Relaxed structures: I4/mmm Na2HgO2(001) on Fm-3m Cs2SnCl6(100)

5 cells of Na2HgO2(001) on 1 of Cs2SnCl6(100), with [120] along [011]; the film is strained by −2.9% and −2.9% in the plane and +0.8% along its normal. The learned potential PET-MAD placed the film on the substrate, for up to three pairs of terminations. DFT then relaxed up to 6 Å on each side of the interface, with the rest of the substrate held and the rest of the film rigid, and the same atoms of each slab alone.

The interface (24 Cl, 8 Cs, 15 Hg, 30 Na, 30 O and 4 Sn atoms), relaxed in r2SCAN+rVV10:
111
Lattice="7.2744 0 0 0 7.2744 0 0 0 56" pbc="T T F"
Cl 3.633 3.631 7.507
Cs 3.63 7.272 7.702
Cl 1.907 1.899 9.989
Cl 5.361 1.898 9.985
Sn 3.636 3.632 9.973
Cl 1.911 5.366 9.989
Cl 5.363 5.363 9.982
Cl 3.64 3.636 12.426
Cs 0.003 3.636 12.565
Cs 3.639 7.272 12.623
Cl 7.272 7.273 12.731
Sn 0 0 15.187
Cl 1.734 1.734 15.187
Cl 5.541 1.734 15.187
Cl 1.734 5.541 15.187
Cl 5.541 5.541 15.187
Cl 0 0 17.639
Cs 3.637 0 17.759
Cs 0 3.637 17.759
Cl 3.637 3.637 17.879
Cl 1.904 1.904 20.331
Cl 5.371 1.904 20.331
Sn 3.637 3.637 20.331
Cl 1.904 5.371 20.331
Cl 5.371 5.371 20.331
Cl 3.637 3.636 22.785
Cs 0.004 3.633 22.888
Cs 3.638 7.273 22.927
Cl 0.012 0.003 23.031
Cl 1.733 1.716 25.506
Cl 5.531 1.714 25.482
Cl 1.738 5.546 25.496
Cl 5.543 5.528 25.453
Sn 7.269 7.266 25.479
Cs 0.008 3.625 27.742
Cl 7.212 7.242 27.97
Na 4.321 0.236 30.369
Na 2.885 3.137 30.396
Na 1.391 6.12 30.352
Na 7.221 1.59 30.462
Na 5.702 4.649 30.524
O 0.65 3.863 30.615
O 2.148 0.992 30.846
O 5.071 2.431 30.77
O 3.532 5.331 30.816
O 6.476 6.75 30.939
Hg 0.677 3.874 32.62
Hg 2.144 0.974 32.822
Hg 5.049 2.417 32.759
Hg 3.552 5.336 32.798
Hg 6.487 6.77 32.905
O 0.678 3.879 34.61
O 5.036 2.413 34.742
O 2.127 0.962 34.801
O 3.588 5.331 34.779
O 6.496 6.785 34.875
Na 2.853 3.15 35.14
Na 4.308 0.239 35.183
Na 7.225 1.705 35.155
Na 5.77 4.591 35.152
Na 1.405 6.049 35.165
Na 2.131 0.965 37.109
Na 5.041 2.42 37.109
Na 0.676 3.874 37.109
Na 3.586 5.329 37.109
Na 6.496 6.784 37.109
O 4.313 0.237 37.496
O 7.223 1.692 37.496
O 2.858 3.147 37.496
O 5.768 4.602 37.496
O 1.403 6.057 37.496
Hg 4.311 0.237 39.495
Hg 7.221 1.692 39.495
Hg 2.856 3.147 39.495
Hg 5.766 4.602 39.495
Hg 1.401 6.057 39.495
O 4.313 0.237 41.494
O 7.223 1.692 41.494
O 2.858 3.146 41.494
O 5.768 4.601 41.494
O 1.403 6.056 41.494
Na 2.131 0.964 41.881
Na 5.041 2.419 41.881
Na 0.676 3.874 41.881
Na 3.586 5.329 41.881
Na 6.495 6.784 41.881
Na 4.313 0.237 43.818
Na 7.223 1.692 43.818
Na 2.858 3.147 43.818
Na 5.768 4.602 43.818
Na 1.403 6.057 43.818
O 2.13 0.965 44.191
O 5.039 2.42 44.191
O 0.675 3.875 44.191
O 3.584 5.329 44.191
O 6.494 6.784 44.191
Hg 2.131 0.965 46.176
Hg 5.04 2.42 46.176
Hg 0.676 3.874 46.176
Hg 3.586 5.329 46.176
Hg 6.495 6.784 46.176
O 2.136 0.964 48.171
O 5.046 2.418 48.171
O 0.682 3.873 48.171
O 3.591 5.328 48.171
O 6.501 6.783 48.171
Na 4.318 0.236 48.511
Na 7.227 1.691 48.511
Na 2.863 3.146 48.511
Na 5.772 4.601 48.511
Na 1.408 6.056 48.511

The slab of Fm-3m Cs2SnCl6(100) alone (24 Cl, 8 Cs and 4 Sn atoms), relaxed in r2SCAN+rVV10:
36
Lattice="7.2744 0 0 0 7.2744 0 0 0 33.6" pbc="T T F"
Cl 3.633 3.631 6.547
Cs 3.63 7.272 6.742
Cl 1.907 1.899 9.029
Cl 5.361 1.898 9.025
Sn 3.636 3.632 9.013
Cl 1.911 5.366 9.029
Cl 5.363 5.363 9.022
Cl 3.64 3.636 11.466
Cs 0.003 3.636 11.605
Cs 3.639 7.272 11.663
Cl 7.272 7.273 11.771
Sn 0 0 14.227
Cl 1.734 1.734 14.227
Cl 5.541 1.734 14.227
Cl 1.734 5.541 14.227
Cl 5.541 5.541 14.227
Cl 0 0 16.679
Cs 3.637 0 16.799
Cs 0 3.637 16.799
Cl 3.637 3.637 16.919
Cl 1.904 1.904 19.371
Cl 5.371 1.904 19.371
Sn 3.637 3.637 19.371
Cl 1.904 5.371 19.371
Cl 5.371 5.371 19.371
Cl 3.636 3.638 21.826
Cs 7.273 3.637 21.941
Cs 3.636 0.002 22.006
Cl 7.267 7.273 22.134
Sn 0.002 0.001 24.586
Cl 1.728 1.734 24.567
Cl 5.55 1.736 24.578
Cl 1.724 5.537 24.565
Cl 5.546 5.545 24.577
Cs 0.01 3.642 26.855
Cl 0.013 0 27.053

The strained slab of I4/mmm Na2HgO2(001) alone (15 Hg, 30 Na and 30 O atoms), relaxed in r2SCAN+rVV10:
75
Lattice="7.2744 0 0 0 7.2744 0 0 0 32" pbc="T T F"
Na 4.322 0.239 6.963
Na 7.232 1.694 6.963
Na 2.867 3.148 6.963
Na 5.777 4.604 6.963
Na 1.412 6.058 6.963
O 2.14 0.966 7.319
O 5.05 2.421 7.319
O 0.685 3.876 7.319
O 3.595 5.331 7.319
O 6.505 6.786 7.319
Hg 2.138 0.967 9.303
Hg 5.048 2.422 9.303
Hg 0.683 3.876 9.303
Hg 3.593 5.331 9.303
Hg 6.503 6.786 9.303
O 2.137 0.967 11.282
O 5.047 2.422 11.282
O 0.682 3.877 11.282
O 3.592 5.331 11.282
O 6.502 6.786 11.282
Na 4.32 0.239 11.678
Na 7.23 1.694 11.678
Na 2.864 3.149 11.678
Na 5.774 4.604 11.677
Na 1.41 6.059 11.677
Na 2.137 0.965 13.617
Na 5.046 2.42 13.617
Na 0.682 3.875 13.617
Na 3.592 5.33 13.617
Na 6.501 6.785 13.617
O 4.319 0.238 14.004
O 7.228 1.693 14.004
O 2.864 3.148 14.004
O 5.774 4.603 14.004
O 1.409 6.058 14.004
Hg 4.316 0.238 16.003
Hg 7.226 1.693 16.003
Hg 2.862 3.148 16.003
Hg 5.771 4.603 16.003
Hg 1.407 6.057 16.003
O 4.319 0.237 18.002
O 7.229 1.692 18.002
O 2.864 3.147 18.002
O 5.774 4.602 18.002
O 1.409 6.057 18.002
Na 2.137 0.965 18.388
Na 5.046 2.42 18.388
Na 0.682 3.875 18.388
Na 3.592 5.33 18.388
Na 6.501 6.785 18.388
Na 4.319 0.238 20.326
Na 7.229 1.693 20.326
Na 2.864 3.148 20.326
Na 5.774 4.603 20.326
Na 1.409 6.058 20.326
O 2.135 0.966 20.698
O 5.045 2.421 20.698
O 0.68 3.875 20.698
O 3.59 5.33 20.698
O 6.5 6.785 20.698
Hg 2.136 0.965 22.684
Hg 5.046 2.42 22.684
Hg 0.682 3.875 22.684
Hg 3.591 5.33 22.684
Hg 6.501 6.785 22.684
O 2.142 0.964 24.678
O 5.052 2.419 24.678
O 0.687 3.874 24.678
O 3.597 5.329 24.678
O 6.507 6.784 24.678
Na 4.323 0.237 25.019
Na 7.233 1.692 25.019
Na 2.868 3.147 25.019
Na 5.778 4.602 25.019
Na 1.414 6.057 25.019
